Relaxed structures: Fm-3m TiC(100) on F-43m ZnS(110)

9 cells of TiC(100) on 4 of ZnS(110), with [01-2] along [1-1-1]; the film is strained by +1.4% and −4.4% in the plane and +0.9% along its normal. The learned potential PET-MAD placed the film on the substrate, for up to three pairs of terminations. DFT then relaxed up to 6 Å on each side of the interface, with the rest of the substrate held and the rest of the film rigid, and the same atoms of each slab alone.

The interface (54 C, 40 S, 54 Ti and 40 Zn atoms), relaxed in r2SCAN+rVV10:
188
Lattice="7.595 5.3705 0 -7.595 5.3705 0 0 0 44.8" pbc="T T F"
S -3.799 4.121 7.175
S -0.002 4.121 7.175
S 3.796 4.121 7.175
S -0.002 9.491 7.175
Zn -1.902 3.067 7.74
Zn 1.896 3.067 7.74
Zn -1.902 8.438 7.74
Zn 1.896 8.438 7.74
Zn -3.796 5.366 9.115
Zn 0.002 5.366 9.115
Zn 3.799 5.366 9.115
Zn 0.002 10.737 9.115
S -1.898 1.343 9.217
S 1.9 1.343 9.217
S -1.898 6.714 9.217
S 1.9 6.714 9.217
Zn -1.898 2.696 11.123
Zn 1.9 2.696 11.123
S -3.796 4.047 11.074
S 0.001 4.047 11.074
S 3.799 4.047 11.074
Zn -1.898 8.066 11.123
Zn 1.9 8.066 11.123
S 0.001 9.418 11.074
Zn 0 0 12.994
S -1.899 1.343 12.994
S 1.899 1.343 12.994
Zn -3.798 5.37 12.994
Zn 0 5.37 12.994
Zn 3.798 5.371 12.994
S -1.899 6.713 12.994
S 1.899 6.713 12.994
Zn -1.899 2.685 14.892
Zn 1.899 2.685 14.892
S -3.798 4.028 14.892
S 0 4.028 14.892
S 3.798 4.028 14.892
Zn -1.899 8.056 14.892
Zn 1.899 8.056 14.892
S 0 9.398 14.892
Zn 0 0 16.791
S -1.899 1.343 16.791
S 1.899 1.343 16.791
Zn -3.798 5.37 16.791
Zn 0 5.37 16.791
Zn 3.798 5.371 16.791
S -1.899 6.713 16.791
S 1.899 6.713 16.791
Zn -1.899 2.685 18.69
Zn 1.899 2.685 18.69
S -3.798 4.028 18.69
S 0 4.028 18.69
S 3.798 4.028 18.69
Zn -1.899 8.056 18.69
Zn 1.899 8.056 18.69
S 0 9.398 18.69
S -5.688 6.667 20.53
Zn -3.774 5.347 20.627
Zn -0.009 5.373 20.569
Zn 3.767 5.368 20.602
Zn 7.579 5.37 20.607
S -1.898 6.721 20.57
S 1.885 6.728 20.579
S 5.67 6.695 20.565
Zn 1.898 2.648 22.384
S -0.032 3.918 22.411
Zn -1.896 8.158 22.392
Zn 1.943 8.173 22.409
Zn -1.985 2.627 22.479
S 3.754 4.014 22.512
S 0.008 9.441 22.54
S -3.761 4.09 22.597
Zn 0.022 5.586 23.914
S -5.741 6.678 24.236
S -1.833 6.754 24.199
S 1.901 6.776 24.209
S 5.599 6.636 24.331
Zn 3.568 5.262 24.476
Zn 7.492 5.401 24.487
Zn -3.781 5.597 24.473
C 2.91 4.827 26.574
C -1.336 4.235 26.692
C 7.138 5.401 26.67
C -3.854 5.998 26.7
Ti -1.742 6.327 26.746
C 2.029 9.023 26.747
Ti -0.955 2.179 26.762
C 1.141 2.501 26.815
Ti 3.294 2.761 26.791
Ti 5.017 5.125 26.841
Ti -5.962 5.729 26.777
C 0.325 6.627 26.811
Ti 2.432 6.955 26.775
C 4.507 7.265 26.847
C -2.2 8.452 26.783
Ti -3.451 3.926 26.895
Ti 0.764 4.53 26.877
Ti -0.067 8.709 26.862
C -0.919 2.147 28.922
Ti 1.195 2.448 28.946
C 3.306 2.75 28.899
C -3.444 3.954 28.947
C 0.779 4.545 28.933
C 4.993 5.139 28.922
C -5.978 5.737 28.92
Ti -3.856 6.032 28.948
C -1.765 6.33 28.938
C 2.455 6.92 28.944
C -0.068 8.722 28.931
Ti -1.338 4.248 28.983
Ti 2.891 4.846 28.983
Ti 7.117 5.44 28.96
Ti 0.356 6.627 28.961
Ti 4.574 7.219 28.962
Ti -2.185 8.414 28.955
Ti 2.033 9.021 28.978
Ti -0.911 2.154 31.118
C 1.198 2.454 31.115
Ti 3.307 2.75 31.123
Ti -3.445 3.945 31.131
C -1.332 4.241 31.105
Ti 0.776 4.539 31.131
C 2.888 4.837 31.097
Ti 5 5.135 31.129
C 7.104 5.437 31.102
Ti -5.97 5.739 31.119
C -3.87 6.037 31.11
Ti -1.754 6.335 31.116
C 0.35 6.631 31.124
Ti 2.464 6.931 31.119
C 4.572 7.229 31.125
C -2.179 8.422 31.112
Ti -0.07 8.721 31.128
C 2.042 9.017 31.11
C -0.91 2.154 33.3
Ti 1.2 2.454 33.29
C 3.309 2.751 33.3
C -3.442 3.944 33.3
Ti -1.332 4.244 33.29
C 0.777 4.541 33.3
Ti 2.887 4.841 33.29
C 4.997 5.138 33.3
Ti 7.107 5.437 33.29
C -5.974 5.734 33.3
Ti -3.864 6.034 33.29
C -1.754 6.331 33.3
Ti 0.356 6.631 33.29
C 2.465 6.928 33.3
Ti 4.575 7.228 33.29
Ti -2.176 8.421 33.29
C -0.066 8.718 33.3
Ti 2.044 9.018 33.29
Ti -0.91 2.155 35.447
Ti 3.309 2.752 35.447
Ti -3.442 3.946 35.447
Ti 0.777 4.542 35.447
Ti 4.997 5.139 35.447
Ti -5.974 5.736 35.447
Ti -1.754 6.332 35.447
Ti 2.465 6.929 35.447
Ti -0.066 8.719 35.447
C 1.198 2.453 35.468
C -1.333 4.243 35.468
C 2.886 4.84 35.468
C 7.106 5.437 35.468
C -3.865 6.033 35.468
C 0.355 6.63 35.468
C 4.574 7.227 35.468
C -2.177 8.42 35.468
C 2.042 9.017 35.468
Ti 1.2 2.453 37.552
Ti -1.332 4.243 37.552
Ti 2.888 4.84 37.552
Ti 7.107 5.437 37.552
Ti -3.864 6.034 37.552
Ti 0.356 6.63 37.552
Ti 4.575 7.227 37.552
Ti -2.176 8.42 37.552
Ti 2.044 9.017 37.552
C -0.91 2.156 37.66
C 3.309 2.752 37.66
C -3.442 3.946 37.66
C 0.778 4.543 37.66
C 4.997 5.139 37.66
C -5.973 5.736 37.66
C -1.754 6.333 37.66
C 2.466 6.929 37.66
C -0.066 8.72 37.66

The strained slab of Fm-3m TiC(100) alone (54 C and 54 Ti atoms), relaxed in r2SCAN+rVV10:
108
Lattice="7.595 5.3705 0 -7.595 5.3705 0 0 0 24" pbc="T T F"
C 1.186 2.465 6.525
C -1.345 4.255 6.525
C 2.874 4.852 6.525
C 7.093 5.449 6.524
C -3.877 6.045 6.525
C 0.342 6.642 6.525
C 4.562 7.239 6.525
C -2.189 8.432 6.525
C 2.03 9.029 6.525
Ti -0.923 2.166 6.631
Ti 3.296 2.763 6.631
Ti -3.455 3.956 6.631
Ti 0.764 4.553 6.631
Ti 4.984 5.15 6.631
Ti -5.987 5.746 6.631
Ti -1.767 6.343 6.631
Ti 2.452 6.94 6.631
Ti -0.08 8.73 6.631
C -0.923 2.166 8.723
C 3.296 2.763 8.723
C -3.455 3.956 8.723
C 0.764 4.553 8.723
C 4.984 5.15 8.723
C -5.987 5.746 8.723
C -1.767 6.343 8.723
C 2.452 6.94 8.723
C -0.08 8.73 8.723
Ti 1.186 2.465 8.757
Ti -1.345 4.255 8.758
Ti 2.874 4.851 8.758
Ti 7.093 5.448 8.758
Ti -3.877 6.045 8.757
Ti 0.342 6.642 8.758
Ti 4.562 7.238 8.757
Ti -2.189 8.432 8.757
Ti 2.03 9.028 8.757
Ti -0.923 2.166 10.917
C 1.186 2.464 10.902
Ti 3.296 2.762 10.917
Ti -3.455 3.956 10.917
C -1.345 4.254 10.902
Ti 0.765 4.553 10.917
C 2.874 4.851 10.901
Ti 4.984 5.149 10.917
C 7.093 5.448 10.901
Ti -5.987 5.746 10.917
C -3.877 6.044 10.902
Ti -1.767 6.343 10.917
C 0.342 6.641 10.901
Ti 2.452 6.94 10.917
C 4.562 7.238 10.901
C -2.189 8.431 10.901
Ti -0.079 8.73 10.917
C 2.03 9.028 10.901
C -0.923 2.165 13.093
Ti 1.187 2.464 13.083
C 3.296 2.761 13.093
C -3.455 3.955 13.093
Ti -1.345 4.255 13.083
C 0.764 4.552 13.093
Ti 2.874 4.851 13.083
C 4.984 5.148 13.093
Ti 7.094 5.448 13.083
C -5.987 5.745 13.093
Ti -3.877 6.045 13.083
C -1.767 6.342 13.093
Ti 0.343 6.641 13.083
C 2.452 6.939 13.093
Ti 4.562 7.238 13.083
Ti -2.189 8.431 13.083
C -0.08 8.729 13.093
Ti 2.03 9.028 13.083
Ti -0.923 2.166 15.24
Ti 3.296 2.763 15.24
Ti -3.455 3.956 15.24
Ti 0.764 4.553 15.24
Ti 4.984 5.149 15.24
Ti -5.987 5.746 15.24
Ti -1.767 6.343 15.24
Ti 2.452 6.94 15.24
Ti -0.08 8.73 15.24
C 1.185 2.463 15.26
C -1.346 4.254 15.26
C 2.873 4.85 15.26
C 7.093 5.447 15.26
C -3.878 6.044 15.26
C 0.342 6.641 15.26
C 4.561 7.237 15.26
C -2.19 8.431 15.26
C 2.029 9.027 15.26
Ti 1.187 2.464 17.345
Ti -1.345 4.254 17.345
Ti 2.875 4.851 17.345
Ti 7.094 5.447 17.345
Ti -3.876 6.044 17.345
Ti 0.343 6.641 17.345
Ti 4.562 7.237 17.345
Ti -2.189 8.431 17.345
Ti 2.031 9.028 17.345
C -0.923 2.166 17.452
C 3.296 2.763 17.452
C -3.455 3.956 17.452
C 0.765 4.553 17.452
C 4.984 5.15 17.452
C -5.986 5.747 17.452
C -1.767 6.343 17.452
C 2.453 6.94 17.452
C -0.079 8.73 17.452
